Relaxed structures: Fm-3m CaTe(100) on P63/m LaBr3(11-20)

3 cells of CaTe(100) on 1 of LaBr3(11-20), with [011] along [0001]; the film is strained by +2.4% and +0.4% in the plane and −0.3% along its normal. The learned potential PET-MAD placed the film on the substrate, for up to three pairs of terminations. DFT then relaxed up to 6 Å on each side of the interface, with the rest of the substrate held and the rest of the film rigid, and the same atoms of each slab alone.

The interface (30 Br, 18 Ca, 10 La and 18 Te atoms), relaxed in r2SCAN+rVV10:
76
Lattice="4.5152 0 0 0 13.8097 0 0 0 51.2" pbc="T T F"
Br 3.391 11.429 6.671
Br 1.132 0.563 7.379
Br 1.131 4.007 7.642
La 3.385 2.316 8.741
La 1.127 11.553 8.679
Br 3.39 9.52 9.517
Br 3.386 13.232 9.954
Br 3.388 4.839 10.532
Br 1.131 2.053 10.825
Br 1.13 7.487 11.415
Br 1.128 11.137 11.808
La 1.129 4.603 12.655
La 3.386 9.207 12.655
Br 3.386 2.658 13.502
Br 3.386 6.309 13.916
Br 3.386 11.747 14.533
Br 1.129 8.967 14.763
Br 1.129 0.595 15.38
Br 1.129 4.247 15.794
La 3.386 2.302 16.641
La 1.129 11.508 16.641
Br 3.386 9.563 17.488
Br 3.386 13.214 17.902
Br 3.386 4.843 18.519
Br 1.129 2.062 18.75
Br 1.129 7.5 19.366
Br 1.129 11.152 19.781
La 1.129 4.603 20.628
La 3.386 9.207 20.628
Br 3.388 2.599 21.448
Br 3.387 6.311 21.887
Br 3.387 11.711 22.703
Br 1.131 8.965 22.774
Br 1.131 0.633 23.548
Br 1.13 4.199 23.628
La 3.388 2.425 24.562
La 1.131 11.385 24.846
Br 3.39 9.483 25.65
Br 3.389 13.323 25.883
Br 3.388 4.908 25.978
Te 1.139 2.154 28.311
Te 1.136 11.378 28.417
Ca 3.395 9.019 28.615
Ca 3.397 4.562 28.707
Te 1.138 6.835 28.677
Ca 3.396 13.7 28.718
Ca 1.139 2.198 31.687
Ca 1.139 11.373 31.714
Te 3.397 4.456 31.802
Ca 1.139 6.815 31.753
Te 3.397 9.136 31.776
Te 3.397 13.696 31.777
Te 1.14 2.193 34.918
Ca 3.398 4.495 34.918
Te 1.14 6.796 34.918
Ca 3.398 9.098 34.918
Te 1.14 11.399 34.918
Ca 3.398 13.701 34.918
Ca 1.14 2.193 38.089
Te 3.398 4.495 38.089
Ca 1.14 6.796 38.089
Te 3.398 9.098 38.089
Ca 1.14 11.399 38.089
Te 3.398 13.701 38.089
Te 1.143 2.195 41.23
Te 1.143 6.798 41.23
Te 1.143 11.401 41.23
Ca 3.406 4.498 41.28
Ca 3.406 9.101 41.28
Ca 3.406 13.705 41.28
Ca 1.141 2.191 44.31
Ca 1.141 6.794 44.31
Ca 1.141 11.397 44.31
Te 3.396 4.491 44.468
Te 3.396 9.094 44.468
Te 3.396 13.697 44.468

The strained slab of Fm-3m CaTe(100) alone (18 Ca and 18 Te atoms), relaxed in r2SCAN+rVV10:
36
Lattice="4.5152 0 0 0 13.8097 0 0 0 30.24" pbc="T T F"
Te 1.143 2.192 7.156
Te 1.143 6.793 7.158
Te 1.143 11.396 7.156
Ca 3.403 4.495 7.314
Ca 3.402 9.093 7.316
Ca 3.402 13.7 7.317
Ca 1.142 2.19 10.34
Ca 1.144 6.795 10.342
Ca 1.144 11.397 10.34
Te 3.399 4.492 10.392
Te 3.399 9.097 10.392
Te 3.399 13.699 10.395
Te 1.141 2.192 13.534
Ca 3.399 4.494 13.534
Te 1.141 6.795 13.534
Ca 3.399 9.097 13.534
Te 1.141 11.399 13.534
Ca 3.399 13.7 13.534
Ca 1.141 2.192 16.705
Te 3.399 4.494 16.705
Ca 1.141 6.795 16.705
Te 3.399 9.097 16.705
Ca 1.141 11.399 16.705
Te 3.399 13.7 16.705
Te 1.145 2.193 19.846
Te 1.145 6.797 19.846
Te 1.145 11.4 19.846
Ca 3.407 4.497 19.896
Ca 3.407 9.1 19.896
Ca 3.407 13.704 19.896
Ca 1.143 2.19 22.927
Ca 1.143 6.793 22.927
Ca 1.143 11.396 22.927
Te 3.397 4.49 23.084
Te 3.397 9.093 23.084
Te 3.397 13.696 23.084
